Relaxed crystal structures

NbMnRu2 (Fm-3m), relaxed in PBE:
{"group": "Fm-3m", "cell": {"a": 6.194}, "sites": [["Mn", "4a", 0, 0, 0], ["Nb", "4b", 0.5, 0.5, 0.5], ["Ru", "8c", 0.25, 0.25, 0.25]]}
